Relaxed point defects in Sr3CrN4 (Pbca)

Each is one defect in a periodic cell, named by the atoms that it adds and removes. Nearby atoms may have rearranged, and its site needn't be the most stable one. Unless it was free, the lattice is the bulk crystal's, which may come from another functional.

Sr in place of one N atom (Cr8N31Sr25, charge +1), relaxed in r2SCAN:
64
Lattice="-9.559 0 0 0 0 -10.1703 0 -11.2277 0" pbc="T T T"
Sr -5.933 -9.588 -10.018
N -1.139 -3.053 -10.023
N -8.35 -7.878 -9.921
Sr -8.408 -4.031 -9.674
Cr -2.843 -9.852 -9.164
Cr -1.918 -4.308 -9.129
Sr -9.216 -10.067 -8.951
Sr -5.036 -4.257 -8.857
N -4.041 -10.982 -8.584
N -0.736 -5.475 -8.56
Sr -6.856 -7.044 -8.053
Sr -6.665 -1.132 -8.023
N -1.925 -9.06 -7.861
N -2.77 -3.643 -7.761
N -6.838 -9.485 -7.522
Sr -3.217 -6.797 -7.392
N -7.501 -3.492 -7.268
Sr -1.908 -1.261 -7.317
Sr -0.157 -7.469 -7.13
N -8.994 -11.071 -6.645
N -5.411 -5.455 -6.632
Sr -0.362 -4.292 -6.398
Sr -4.524 -10.066 -6.34
Cr -7.718 -10.012 -6.124
Cr -6.611 -4.333 -6.062
N -1.595 -6.217 -5.346
Sr -3.588 -3.993 -5.271
Sr -1.268 -9.701 -5.209
N -8.38 -8.662 -5.218
N -6.641 -10.915 -5.097
N -3.003 -0.427 -5.092
N -3.612 -8.155 -5.006
N -1.203 -2.572 -4.945
Sr -8.363 -1.669 -4.829
N -6.128 -3.451 -4.706
Sr -5.82 -7.163 -4.588
Cr -2.702 -6.959 -4.149
Cr -1.909 -1.294 -4.03
Sr -5.098 -1.227 -3.784
Sr -9.121 -6.744 -3.72
N -3.816 -5.784 -3.52
N -0.679 -0.174 -3.497
Sr -7.716 -10.009 -2.915
N -1.775 -7.692 -2.875
N -2.782 -1.93 -2.678
N -7.51 -1.767 -2.402
N -6.859 -7.61 -2.258
Sr -6.592 -4.109 -2.301
Sr -2.896 -9.952 -2.223
Sr -1.829 -4.242 -2.191
N -5.368 -0.083 -1.594
N -8.858 -5.669 -1.519
Sr -4.448 -6.745 -1.308
Sr -0.262 -1.172 -1.27
Cr -6.63 -1.167 -1.055
Cr -7.65 -6.796 -0.918
Sr -1.196 -7.187 -0.34
Sr -3.558 -1.542 -0.258
N -6.452 -5.849 -0.052
N -5.971 -2.485 -0.14
N -1.773 -10.758 -0.025
N -3.589 -8.667 -0.001
N -3 -5.143 -0.027
N -7.715 -0.281 -0.031

Sr in place of one N atom (Cr8N31Sr25, charge +3), relaxed in r2SCAN:
64
Lattice="-9.559 0 0 0 0 -10.1703 0 -11.2277 0" pbc="T T T"
N -3.615 -8.618 -10.067
Sr -5.933 -9.609 -9.996
N -8.331 -7.887 -9.962
N -1.15 -3.071 -10.039
Sr -8.404 -4.023 -9.698
Cr -2.838 -9.847 -9.136
Cr -1.918 -4.314 -9.141
Sr -9.207 -10.062 -8.948
Sr -5.023 -4.227 -8.878
N -4.01 -11.003 -8.573
N -0.751 -5.487 -8.567
Sr -6.844 -7.039 -8.094
Sr -6.69 -1.136 -7.982
N -1.91 -9.089 -7.829
N -2.759 -3.653 -7.764
N -6.817 -9.454 -7.504
Sr -3.196 -6.807 -7.421
N -7.558 -3.509 -7.263
Sr -1.891 -1.247 -7.306
Sr -0.137 -7.474 -7.123
N -5.457 -5.491 -6.652
N -8.958 -11.078 -6.642
Sr -0.386 -4.284 -6.407
Sr -4.513 -10.078 -6.327
Cr -7.707 -10 -6.113
Cr -6.6 -4.313 -6.104
N -1.596 -6.24 -5.352
Sr -3.581 -3.982 -5.285
Sr -1.268 -9.701 -5.204
N -8.381 -8.658 -5.207
N -6.634 -10.899 -5.09
N -2.994 -0.45 -5.091
N -3.621 -8.154 -5.007
N -1.197 -2.608 -4.876
Sr -8.364 -1.664 -4.815
N -6.123 -3.429 -4.75
Sr -5.843 -7.176 -4.606
Cr -2.717 -6.959 -4.165
Cr -1.907 -1.297 -4.014
Sr -5.099 -1.224 -3.776
Sr -9.142 -6.758 -3.716
N -3.819 -5.772 -3.546
N -0.687 -0.167 -3.499
Sr -7.709 -10.004 -2.905
N -1.817 -7.677 -2.868
N -2.783 -1.9 -2.654
N -7.506 -1.777 -2.393
N -6.861 -7.587 -2.277
Sr -6.549 -4.112 -2.334
Sr -2.913 -9.964 -2.222
Sr -1.848 -4.229 -2.211
N -5.395 -0.072 -1.581
N -8.836 -5.664 -1.523
Sr -4.431 -6.764 -1.334
Sr -0.271 -1.169 -1.272
Cr -6.638 -1.176 -1.043
Cr -7.64 -6.785 -0.936
Sr -1.194 -7.194 -0.341
N -5.963 -2.496 -0.155
Sr -3.553 -1.531 -0.249
N -6.44 -5.853 -0.07
N -1.777 -10.715 -0.028
N -3.012 -5.151 -0.025
N -7.722 -0.311 -0.011

Sr in place of one N atom (Cr8N31Sr25, charge +2, atomic moments summing to 0.7 μB), loosely relaxed in r2SCAN:
64
Lattice="-9.559 0 0 0 0 -10.1703 0 -11.2277 0" pbc="T T T"
N -3.594 -8.652 -10.119
Sr -5.932 -9.597 -9.997
N -1.14 -3.066 -10.043
N -8.34 -7.887 -9.948
Sr -8.403 -4.033 -9.687
Cr -2.837 -9.857 -9.147
Cr -1.92 -4.306 -9.143
Sr -9.208 -10.061 -8.946
Sr -5.034 -4.25 -8.866
N -4.022 -11 -8.575
N -0.751 -5.478 -8.567
Sr -6.862 -7.036 -8.067
Sr -6.683 -1.141 -7.995
N -1.914 -9.084 -7.84
N -2.762 -3.631 -7.774
N -6.837 -9.475 -7.512
Sr -3.215 -6.811 -7.411
N -7.531 -3.502 -7.276
Sr -1.891 -1.239 -7.309
Sr -0.154 -7.465 -7.12
N -8.979 -11.085 -6.64
N -5.424 -5.461 -6.649
Sr -0.376 -4.28 -6.41
Sr -4.526 -10.065 -6.333
Cr -7.718 -10.01 -6.117
Cr -6.612 -4.325 -6.079
N -1.598 -6.224 -5.349
Sr -3.589 -3.993 -5.288
Sr -1.271 -9.697 -5.199
N -8.387 -8.664 -5.211
N -6.639 -10.909 -5.093
N -3 -0.439 -5.091
N -3.616 -8.154 -5.003
N -1.2 -2.595 -4.896
Sr -8.361 -1.671 -4.818
N -6.125 -3.438 -4.726
Sr -5.83 -7.156 -4.607
Cr -2.71 -6.956 -4.156
Cr -1.91 -1.294 -4.019
Sr -5.101 -1.228 -3.779
Sr -9.128 -6.747 -3.723
N -3.818 -5.774 -3.53
N -0.687 -0.169 -3.496
Sr -7.706 -9.997 -2.91
N -1.795 -7.683 -2.872
N -2.783 -1.909 -2.661
N -7.506 -1.772 -2.393
N -6.855 -7.592 -2.278
Sr -6.563 -4.118 -2.319
Sr -2.903 -9.959 -2.214
Sr -1.834 -4.237 -2.212
N -5.384 -0.073 -1.584
N -8.847 -5.664 -1.525
Sr -4.439 -6.76 -1.322
Sr -0.264 -1.172 -1.27
Cr -6.633 -1.171 -1.045
Cr -7.643 -6.792 -0.932
Sr -1.188 -7.185 -0.345
Sr -3.552 -1.544 -0.249
N -6.443 -5.856 -0.061
N -5.963 -2.489 -0.149
N -1.77 -10.747 -0.02
N -3.007 -5.139 -0.036
N -7.719 -0.3 -0.016

Sr in place of one N atom (Cr8N31Sr25, charge +4, atomic moments summing to 0.6 μB), relaxed in r2SCAN:
64
Lattice="-9.559 0 0 0 0 -10.1703 0 -11.2277 0" pbc="T T T"
N -3.612 -8.621 -10.067
Sr -5.928 -9.608 -10.024
N -8.331 -7.884 -9.961
N -1.164 -3.065 -10.01
Sr -8.413 -4.019 -9.704
Cr -2.846 -9.858 -9.14
Cr -1.928 -4.32 -9.132
Sr -9.213 -10.072 -8.959
Sr -5.029 -4.235 -8.879
N -4.024 -11.016 -8.589
N -0.751 -5.49 -8.569
Sr -6.835 -7.083 -8.108
Sr -6.667 -1.096 -8.008
N -1.93 -9.108 -7.82
N -2.77 -3.685 -7.734
N -6.792 -9.478 -7.528
Sr -3.204 -6.814 -7.422
Sr -1.9 -1.246 -7.327
Sr -0.169 -7.497 -7.156
N -7.549 -3.514 -7.233
N -8.947 -11.036 -6.63
N -5.496 -5.483 -6.62
Sr -0.437 -4.283 -6.419
Sr -4.489 -10.082 -6.342
Cr -7.685 -9.965 -6.125
Cr -6.639 -4.33 -6.064
N -8.338 -8.572 -5.259
N -1.589 -6.233 -5.345
Sr -3.562 -3.968 -5.252
Sr -1.259 -9.699 -5.207
N -6.626 -10.856 -5.081
N -2.986 -0.457 -5.101
N -3.609 -8.152 -5.017
N -1.18 -2.604 -4.882
N -6.122 -3.409 -4.769
Sr -8.373 -1.615 -4.817
Sr -5.835 -7.253 -4.582
Cr -2.721 -6.953 -4.167
Cr -1.901 -1.296 -4.02
Sr -5.094 -1.193 -3.777
Sr -9.173 -6.782 -3.687
N -3.838 -5.778 -3.555
N -0.685 -0.163 -3.498
Sr -7.711 -10.004 -2.888
N -1.829 -7.666 -2.862
N -2.784 -1.912 -2.671
N -7.492 -1.796 -2.401
N -6.862 -7.585 -2.272
Sr -6.496 -4.111 -2.291
Sr -2.899 -9.965 -2.221
Sr -1.837 -4.233 -2.201
N -5.396 -0.082 -1.584
N -8.83 -5.651 -1.519
Sr -4.424 -6.771 -1.331
Sr -0.273 -1.18 -1.273
Cr -6.638 -1.184 -1.048
Cr -7.64 -6.779 -0.932
Sr -1.201 -7.198 -0.341
Sr -3.554 -1.535 -0.263
N -6.439 -5.853 -0.061
N -5.966 -2.506 -0.149
N -1.78 -10.725 -0.027
N -3.02 -5.147 -0.019
N -7.724 -0.314 -0.026

Cr in place of one N atom (Cr9N31Sr24, charge +1, atomic moments summing to 2.9 μB), loosely relaxed in r2SCAN:
64
Lattice="-9.559 0 0 0 0 -10.1703 0 -11.2277 0" pbc="T T T"
N -6.556 -5.978 -10.158
N -5.847 -2.51 -10.162
N -8.365 -8.158 -10.147
N -2.98 -5.323 -10.116
N -1.281 -3.06 -10.061
N -7.812 -0.527 -10.09
Sr -6.022 -9.727 -10.029
Sr -8.375 -3.958 -9.907
Cr -2.889 -9.951 -9.312
Cr -1.892 -4.381 -9.129
Sr -9.254 -10.118 -8.841
Sr -5.053 -4.428 -8.835
N -4.067 -11.091 -8.72
N -0.627 -5.459 -8.614
N -2.085 -9.122 -7.965
Sr -7.627 -6.914 -7.918
Sr -6.635 -1.368 -7.771
N -2.735 -3.818 -7.725
N -6.819 -9.477 -7.566
Sr -2.094 -1.373 -7.632
N -7.414 -3.855 -7.473
Sr -2.948 -6.641 -7.263
Sr -4.388 -9.829 -6.6
N -5.366 -5.588 -6.59
Sr -0.226 -4.307 -6.483
Cr -6.524 -4.388 -6.094
Cr -7.523 -9.754 -6.045
Sr -1.257 -9.141 -5.497
N -0.932 -2.035 -5.491
Cr -9.307 -0.408 -5.51
N -8.266 -8.455 -5.258
N -5.778 -3.009 -5.345
Sr -3.429 -3.826 -5.238
N -3.108 -0.22 -5.212
N -7.324 -0.059 -5.196
N -1.738 -5.874 -5.069
N -3.556 -8.032 -4.937
N -7.645 -5.03 -4.901
Sr -5.931 -7.16 -4.679
Sr -8.152 -2.542 -4.405
Cr -1.909 -1.044 -4.298
Cr -2.844 -6.742 -4.022
Sr -5.176 -0.988 -4.014
N -0.624 -11.033 -3.744
Sr -9.189 -6.643 -3.737
N -4.054 -5.625 -3.431
N -2.55 -2 -2.975
Sr -7.91 -9.96 -2.891
N -1.955 -7.388 -2.692
Sr -6.343 -4.48 -2.517
Sr -2.705 -9.784 -2.422
N -6.866 -7.543 -2.331
Sr -1.874 -4.436 -2.088
N -7.689 -2.328 -2.088
N -5.645 -0.262 -1.704
N -8.923 -5.78 -1.452
Sr -0.357 -1.206 -1.402
Sr -4.486 -6.866 -1.251
Cr -6.738 -1.403 -0.953
Cr -7.694 -6.897 -0.944
Sr -3.625 -1.524 -0.555
N -3.654 -8.856 -0.201
Sr -1.198 -7.293 -0.157
N -1.738 -10.814 -0.104

Cr in place of one N atom (Cr9N31Sr24, charge +3, atomic moments summing to 3.2 μB), loosely relaxed in r2SCAN:
64
Lattice="-9.559 0 0 0 0 -10.1703 0 -11.2277 0" pbc="T T T"
N -6.563 -5.983 -10.157
N -2.983 -5.326 -10.098
N -1.304 -3.053 -10.067
N -7.825 -0.533 -10.086
Sr -5.967 -9.738 -9.961
Sr -8.397 -3.959 -9.911
Cr -2.861 -9.962 -9.312
Cr -1.897 -4.382 -9.122
Sr -5.051 -4.432 -8.854
Sr -9.24 -10.102 -8.848
N -4.042 -11.108 -8.725
N -0.627 -5.455 -8.618
N -2.06 -9.154 -7.951
Sr -7.627 -6.903 -7.924
Sr -6.519 -1.402 -7.815
N -2.707 -3.813 -7.697
Sr -2.094 -1.375 -7.699
N -6.808 -9.653 -7.532
N -7.462 -3.88 -7.51
Sr -2.995 -6.646 -7.317
Sr -4.344 -9.857 -6.578
N -5.384 -5.568 -6.609
Sr -0.26 -4.347 -6.477
Cr -6.563 -4.377 -6.136
Cr -7.533 -9.775 -6.018
Sr -1.227 -8.966 -5.566
N -0.762 -1.811 -5.57
N -5.831 -2.96 -5.451
N -8.242 -8.406 -5.352
Sr -3.532 -3.891 -5.269
N -3.188 -0.415 -5.286
Cr -9.256 -0.238 -5.226
N -1.756 -5.926 -5.097
N -7.409 -0.073 -5.023
N -3.568 -8.092 -4.869
N -7.649 -5.034 -4.924
Sr -5.92 -7.126 -4.692
Sr -8.16 -2.612 -4.388
Cr -1.926 -1.063 -4.376
Cr -2.854 -6.755 -4.012
Sr -5.221 -1.045 -3.979
N -0.787 -10.946 -3.78
Sr -9.18 -6.634 -3.738
N -4.062 -5.631 -3.437
N -2.498 -2.057 -3.095
Sr -7.795 -9.861 -2.659
N -1.963 -7.352 -2.669
Sr -2.776 -9.714 -2.432
N -6.86 -7.512 -2.353
Sr -6.351 -4.506 -2.446
Sr -1.872 -4.486 -2.08
N -7.662 -2.312 -2.095
N -5.653 -0.223 -1.699
N -8.924 -5.796 -1.448
Sr -0.355 -1.227 -1.406
Sr -4.486 -6.865 -1.244
Cr -7.688 -6.901 -0.95
Cr -6.735 -1.387 -0.948
Sr -3.617 -1.514 -0.575
N -3.633 -8.849 -0.166
Sr -1.18 -7.301 -0.152
N -1.719 -10.815 -0.124
N -8.335 -8.209 -0.017
N -5.832 -2.492 -0.001

Cr in place of one N atom (Cr9N31Sr24, charge +5, atomic moments summing to 1.7 μB), loosely relaxed in r2SCAN:
64
Lattice="-9.559 0 0 0 0 -10.1703 0 -11.2277 0" pbc="T T T"
N -1.846 -10.844 -10.135
Sr -8.154 -4.123 -10.064
N -5.919 -2.607 -10.057
N -3.6 -8.651 -9.984
Sr -5.985 -9.648 -9.813
N -7.952 -0.691 -9.761
Cr -2.923 -9.976 -9.089
Sr -4.805 -4.644 -9.141
Cr -1.64 -4.157 -9.021
Sr -9.403 -9.837 -8.889
N -0.464 -2.654 -8.929
N -4.146 -11.124 -8.553
N -0.679 -5.507 -8.589
Cr -8.856 -1.446 -8.368
Sr -7.642 -6.947 -8.042
N -2.763 -3.775 -7.817
N -2.057 -9.424 -7.697
Sr -6.026 -1.394 -7.639
N -6.844 -9.365 -7.391
Sr -2.754 -6.986 -7.36
Sr -2.107 -1.237 -7.186
N -8.779 -0.352 -6.974
N -5.576 -5.436 -6.898
Sr -4.512 -9.987 -6.33
Sr -0.356 -4.337 -6.343
Cr -7.709 -10.127 -6.151
Cr -6.673 -4.396 -6.127
Sr -3.68 -4.022 -5.473
N -6.044 -3 -5.365
N -8.525 -8.957 -5.253
Sr -1.385 -9.575 -5.218
N -3.629 -8.018 -5.182
N -7.805 -5.242 -5.19
N -6.647 -10.939 -5.101
N -1.814 -5.93 -5.123
N -3.063 -0.341 -4.965
Sr -6.001 -7.261 -4.933
N -1.289 -2.549 -4.857
Sr -8.439 -1.717 -4.646
Cr -2.943 -6.831 -4.162
Cr -1.935 -1.219 -3.967
Sr -9.298 -6.881 -3.886
Sr -5.102 -1.215 -3.674
N -4.179 -5.713 -3.619
N -0.662 -0.133 -3.455
Sr -6.656 -4.487 -2.928
Sr -7.786 -9.956 -2.839
N -2.097 -7.552 -2.819
Sr -1.87 -4.272 -2.735
N -2.751 -1.837 -2.576
N -6.8 -7.6 -2.522
Sr -2.797 -9.942 -2.137
N -7.652 -2.189 -2.079
N -8.807 -5.77 -1.683
Sr -4.489 -6.928 -1.468
N -5.713 -0.244 -1.409
Cr -7.636 -6.949 -1.151
Sr -0.422 -1.301 -1.199
Cr -6.763 -1.443 -0.802
Sr -1.151 -7.006 -0.458
N -2.48 -4.511 -0.285
N -8.4 -8.182 -0.221
Sr -3.626 -1.629 -0.238
N -6.512 -6.105 -0.113

Cr in place of one N atom (Cr9N31Sr24, charge -1), loosely relaxed in r2SCAN:
64
Lattice="-9.559 0 0 0 0 -10.1703 0 -11.2277 0" pbc="T T T"
N -7.763 -0.396 -10.158
N -3.614 -8.729 -10.131
N -5.873 -2.427 -10.059
Sr -8.344 -3.955 -10.013
Sr -5.99 -9.639 -9.881
Cr -1.855 -4.36 -9.275
Cr -2.869 -9.932 -9.145
Sr -5.031 -4.435 -8.91
Sr -9.241 -10.068 -8.816
N -0.637 -5.483 -8.715
N -4.074 -11.061 -8.571
Sr -7.671 -6.838 -8.026
N -2.713 -3.707 -7.901
N -1.997 -9.236 -7.809
Sr -6.715 -1.414 -7.772
N -7.496 -3.864 -7.556
N -6.932 -9.289 -7.533
Sr -2.978 -6.875 -7.406
Sr -2.056 -1.308 -7.353
N -5.41 -5.536 -6.672
Sr -0.294 -4.401 -6.539
Sr -4.604 -10.019 -6.389
Cr -6.604 -4.366 -6.173
Cr -7.749 -9.659 -6.026
Sr -3.554 -4.001 -5.461
N -5.854 -3.008 -5.398
Cr -8.754 -0.152 -5.438
Sr -1.347 -9.283 -5.273
N -1.826 -6 -5.213
N -6.998 -11.163 -5.094
N -3.709 -8.032 -5.133
N -1.29 -2.547 -5.083
N -2.973 -0.244 -5.109
N -8.354 -8.416 -5.019
N -7.716 -5.051 -4.987
Sr -6.025 -7.146 -4.801
Sr -8.319 -2.53 -4.447
Cr -1.813 -1.178 -4.185
Cr -2.937 -6.842 -4.143
N -0.31 -0.09 -3.897
Sr -9.318 -6.571 -3.783
Sr -5.056 -1.165 -3.825
N -4.103 -5.678 -3.524
Sr -7.732 -9.863 -2.806
N -2.075 -7.61 -2.834
Sr -6.365 -4.489 -2.691
N -2.585 -1.65 -2.693
N -6.764 -7.521 -2.373
Sr -2.028 -4.168 -2.303
Sr -2.989 -9.987 -2.194
N -7.46 -2.179 -2.197
N -5.433 -0.168 -1.581
N -8.878 -5.78 -1.53
Sr -0.26 -1.117 -1.374
Sr -4.457 -6.846 -1.321
Cr -7.649 -6.889 -1.022
Cr -6.624 -1.301 -0.938
Sr -1.168 -7.251 -0.353
Sr -3.539 -1.582 -0.266
N -8.357 -8.158 -0.087
N -2.961 -5.245 -0.114
N -1.171 -3.108 -0.086
N -1.774 -10.812 -0.015
N -6.536 -5.974 -0.027

Cr in place of one N atom (Cr9N31Sr24, charge -3), loosely relaxed in r2SCAN:
64
Lattice="-9.559 0 0 0 0 -10.1703 0 -11.2277 0" pbc="T T T"
N -6.629 -6.008 -10.115
N -2.985 -5.358 -10.121
N -1.263 -3.106 -10.072
N -5.872 -2.529 -10.103
N -7.811 -0.508 -10.127
Sr -6.073 -9.738 -9.981
Sr -8.368 -3.983 -9.896
Cr -2.963 -9.921 -9.336
Cr -1.89 -4.417 -9.119
Sr -9.335 -10.181 -8.818
Sr -5.073 -4.488 -8.826
N -4.146 -11.044 -8.697
N -0.612 -5.491 -8.579
N -2.135 -9.059 -8.047
Sr -7.712 -7.049 -7.89
Sr -6.633 -1.356 -7.858
N -2.77 -3.83 -7.751
Sr -2.19 -1.372 -7.679
N -6.971 -9.584 -7.556
N -7.367 -3.823 -7.458
Sr -2.938 -6.705 -7.238
N -5.357 -5.589 -6.575
Sr -4.534 -9.955 -6.47
Sr -0.179 -4.269 -6.446
Cr -6.543 -4.411 -6.066
Cr -7.659 -9.957 -5.987
Cr -9.413 -0.412 -5.847
N -0.961 -1.994 -5.661
Sr -1.26 -9.299 -5.522
Sr -3.449 -3.883 -5.268
N -8.346 -8.557 -5.199
N -5.794 -3.099 -5.173
N -1.773 -5.843 -5.051
N -3.011 -0.141 -5.056
N -3.587 -8.021 -5.01
N -7.713 -5.117 -4.959
N -6.523 -10.832 -4.935
Sr -5.979 -7.261 -4.744
Sr -7.982 -1.992 -4.512
Cr -1.755 -1.069 -4.318
Cr -2.894 -6.762 -4.041
N -0.431 -11.138 -3.862
Sr -9.257 -6.712 -3.776
Sr -4.91 -1.143 -3.842
N -4.136 -5.661 -3.46
N -2.435 -2.053 -2.962
Sr -7.742 -9.93 -2.903
Sr -6.508 -4.482 -2.754
N -2.032 -7.426 -2.69
Sr -2.79 -9.809 -2.447
N -6.878 -7.516 -2.342
Sr -1.847 -4.452 -2.094
N -7.681 -2.312 -2.115
N -5.557 -0.303 -1.641
N -8.984 -5.798 -1.476
Sr -0.348 -1.203 -1.405
Sr -4.546 -6.817 -1.273
Cr -7.739 -6.904 -0.952
Cr -6.725 -1.416 -0.948
Sr -3.622 -1.573 -0.48
N -3.73 -8.852 -0.266
Sr -1.24 -7.329 -0.173
N -1.823 -10.841 -0.143
N -8.415 -8.185 -0.002

Cr in place of one N atom (Cr9N31Sr24, charge +2, atomic moments summing to 3.7 μB), loosely relaxed in r2SCAN:
64
Lattice="-9.559 0 0 0 0 -10.1703 0 -11.2277 0" pbc="T T T"
N -8.365 -8.164 -10.152
N -6.57 -5.974 -10.165
N -5.852 -2.498 -10.164
N -2.987 -5.32 -10.117
N -1.298 -3.062 -10.063
N -7.816 -0.509 -10.09
Sr -6.017 -9.72 -10.007
Sr -8.387 -3.961 -9.905
Cr -2.891 -9.961 -9.303
Cr -1.9 -4.388 -9.125
Sr -9.256 -10.086 -8.836
Sr -5.063 -4.438 -8.841
N -4.07 -11.106 -8.711
N -0.632 -5.459 -8.614
N -2.084 -9.147 -7.951
Sr -7.625 -6.894 -7.934
Sr -6.593 -1.381 -7.792
N -2.737 -3.819 -7.72
Sr -2.122 -1.388 -7.664
N -6.815 -9.446 -7.556
N -7.426 -3.855 -7.477
Sr -2.95 -6.654 -7.271
Sr -4.388 -9.833 -6.587
N -5.371 -5.562 -6.582
Sr -0.235 -4.34 -6.476
Cr -6.532 -4.367 -6.097
Cr -7.517 -9.755 -6.044
Cr -9.25 -0.413 -5.621
Sr -1.287 -9.144 -5.475
N -0.935 -2.026 -5.496
N -5.79 -2.974 -5.37
Sr -3.471 -3.869 -5.254
N -8.281 -8.48 -5.248
N -3.039 -0.198 -5.186
N -7.273 -0.042 -5.182
N -1.75 -5.883 -5.063
N -3.569 -8.029 -4.945
N -7.649 -5.011 -4.902
Sr -5.93 -7.137 -4.683
Sr -8.137 -2.525 -4.376
Cr -1.839 -1.051 -4.312
Cr -2.853 -6.751 -4.017
Sr -5.124 -0.995 -4.016
N -0.624 -11.096 -3.745
Sr -9.192 -6.637 -3.742
N -4.056 -5.63 -3.425
N -2.559 -1.978 -3.038
Sr -7.835 -9.939 -2.863
N -1.961 -7.414 -2.697
Sr -6.356 -4.491 -2.484
Sr -2.77 -9.775 -2.392
N -6.868 -7.542 -2.335
Sr -1.876 -4.45 -2.088
N -7.7 -2.331 -2.067
N -5.649 -0.255 -1.717
N -8.935 -5.787 -1.457
Sr -0.359 -1.226 -1.373
Sr -4.495 -6.859 -1.247
Cr -7.703 -6.899 -0.95
Cr -6.744 -1.393 -0.949
Sr -3.631 -1.525 -0.551
N -3.654 -8.85 -0.173
Sr -1.195 -7.287 -0.164
N -1.74 -10.814 -0.107

Cr in place of one N atom (Cr9N31Sr24, charge +4, atomic moments summing to 2.5 μB), loosely relaxed in r2SCAN:
64
Lattice="-9.559 0 0 0 0 -10.1703 0 -11.2277 0" pbc="T T T"
N -1.851 -10.817 -10.152
N -3.635 -8.663 -10.019
Sr -8.179 -4.124 -10.026
N -5.935 -2.586 -10.037
Sr -6.007 -9.656 -9.823
N -7.952 -0.624 -9.829
Cr -2.938 -9.965 -9.106
Sr -4.818 -4.618 -9.105
Cr -1.642 -4.164 -9.021
N -0.556 -2.652 -9.017
Sr -9.413 -9.82 -8.863
N -4.145 -11.128 -8.555
N -0.657 -5.516 -8.585
Cr -8.861 -1.412 -8.443
Sr -7.634 -6.953 -8.021
N -2.758 -3.809 -7.791
N -2.082 -9.375 -7.726
Sr -6.073 -1.364 -7.617
N -6.834 -9.364 -7.39
Sr -2.775 -6.948 -7.347
Sr -2.098 -1.276 -7.21
N -5.544 -5.489 -6.873
N -8.792 -0.275 -6.94
Sr -4.512 -9.989 -6.331
Sr -0.34 -4.355 -6.347
Cr -7.712 -10.138 -6.153
Cr -6.646 -4.443 -6.111
Sr -3.67 -4.018 -5.453
N -6.045 -3.017 -5.377
Sr -1.355 -9.609 -5.269
N -8.516 -8.958 -5.231
N -3.613 -8.038 -5.155
N -7.799 -5.28 -5.186
N -6.622 -10.935 -5.085
N -1.806 -5.935 -5.107
N -3.058 -0.363 -4.985
Sr -5.999 -7.299 -4.911
N -1.274 -2.561 -4.862
Sr -8.428 -1.692 -4.69
Cr -2.935 -6.838 -4.144
Cr -1.93 -1.232 -3.978
Sr -9.297 -6.905 -3.874
Sr -5.104 -1.221 -3.694
N -4.173 -5.719 -3.613
N -0.666 -0.135 -3.471
Sr -7.763 -9.963 -2.864
Sr -6.675 -4.488 -2.927
N -2.095 -7.54 -2.789
Sr -1.852 -4.282 -2.705
N -2.744 -1.848 -2.582
N -6.788 -7.602 -2.494
Sr -2.824 -9.93 -2.158
N -7.635 -2.176 -2.103
N -8.809 -5.765 -1.677
Sr -4.472 -6.878 -1.435
N -5.681 -0.251 -1.424
Sr -0.422 -1.279 -1.217
Cr -7.633 -6.94 -1.132
Cr -6.757 -1.428 -0.818
Sr -1.15 -7.013 -0.424
N -2.513 -4.565 -0.274
N -8.395 -8.165 -0.196
Sr -3.616 -1.635 -0.236
N -6.514 -6.088 -0.096

Cr in place of one N atom (Cr9N31Sr24, charge +6, atomic moments summing to 0.7 μB), loosely relaxed in r2SCAN:
64
Lattice="-9.559 0 0 0 0 -10.1703 0 -11.2277 0" pbc="T T T"
N -1.857 -10.829 -10.141
Sr -8.159 -4.115 -10.077
N -5.875 -2.655 -10.14
N -3.614 -8.64 -9.984
Sr -5.986 -9.651 -9.821
N -7.869 -0.809 -9.652
Sr -4.756 -4.678 -9.184
Cr -2.938 -9.969 -9.094
Cr -1.612 -4.141 -8.99
Sr -9.448 -9.816 -8.867
N -0.411 -2.638 -8.822
N -4.164 -11.114 -8.568
N -0.665 -5.497 -8.566
Cr -8.845 -1.397 -8.379
Sr -7.652 -6.978 -8.062
N -2.759 -3.766 -7.811
N -2.082 -9.424 -7.691
Sr -6 -1.412 -7.634
N -6.852 -9.376 -7.411
Sr -2.744 -6.993 -7.352
Sr -2.09 -1.209 -7.177
N -8.831 -0.366 -6.963
N -5.587 -5.414 -6.92
Sr -4.513 -9.988 -6.333
Sr -0.367 -4.335 -6.31
Cr -7.716 -10.136 -6.171
Cr -6.688 -4.391 -6.148
Sr -3.67 -4.008 -5.473
N -6.049 -3.022 -5.367
N -8.517 -8.959 -5.27
Sr -1.388 -9.57 -5.212
N -3.637 -8.012 -5.179
N -7.79 -5.25 -5.202
N -6.658 -10.96 -5.129
N -1.825 -5.917 -5.118
N -3.06 -0.332 -4.95
Sr -6.013 -7.279 -4.938
N -1.295 -2.547 -4.845
Sr -8.456 -1.702 -4.641
Cr -2.959 -6.82 -4.162
Cr -1.934 -1.213 -3.955
Sr -9.309 -6.883 -3.879
Sr -5.09 -1.209 -3.691
N -4.206 -5.704 -3.63
N -0.652 -0.133 -3.443
Sr -7.789 -9.947 -2.868
Sr -6.652 -4.508 -2.914
N -2.11 -7.529 -2.816
Sr -1.867 -4.264 -2.729
N -2.743 -1.825 -2.561
N -6.819 -7.59 -2.533
Sr -2.796 -9.93 -2.143
N -7.653 -2.186 -2.09
N -8.817 -5.768 -1.678
Sr -4.516 -6.967 -1.494
N -5.722 -0.256 -1.43
Cr -7.648 -6.952 -1.152
Sr -0.445 -1.289 -1.186
Cr -6.732 -1.479 -0.839
Sr -1.164 -6.993 -0.454
N -2.425 -4.455 -0.271
N -8.411 -8.193 -0.228
Sr -3.601 -1.623 -0.226
N -6.523 -6.103 -0.114
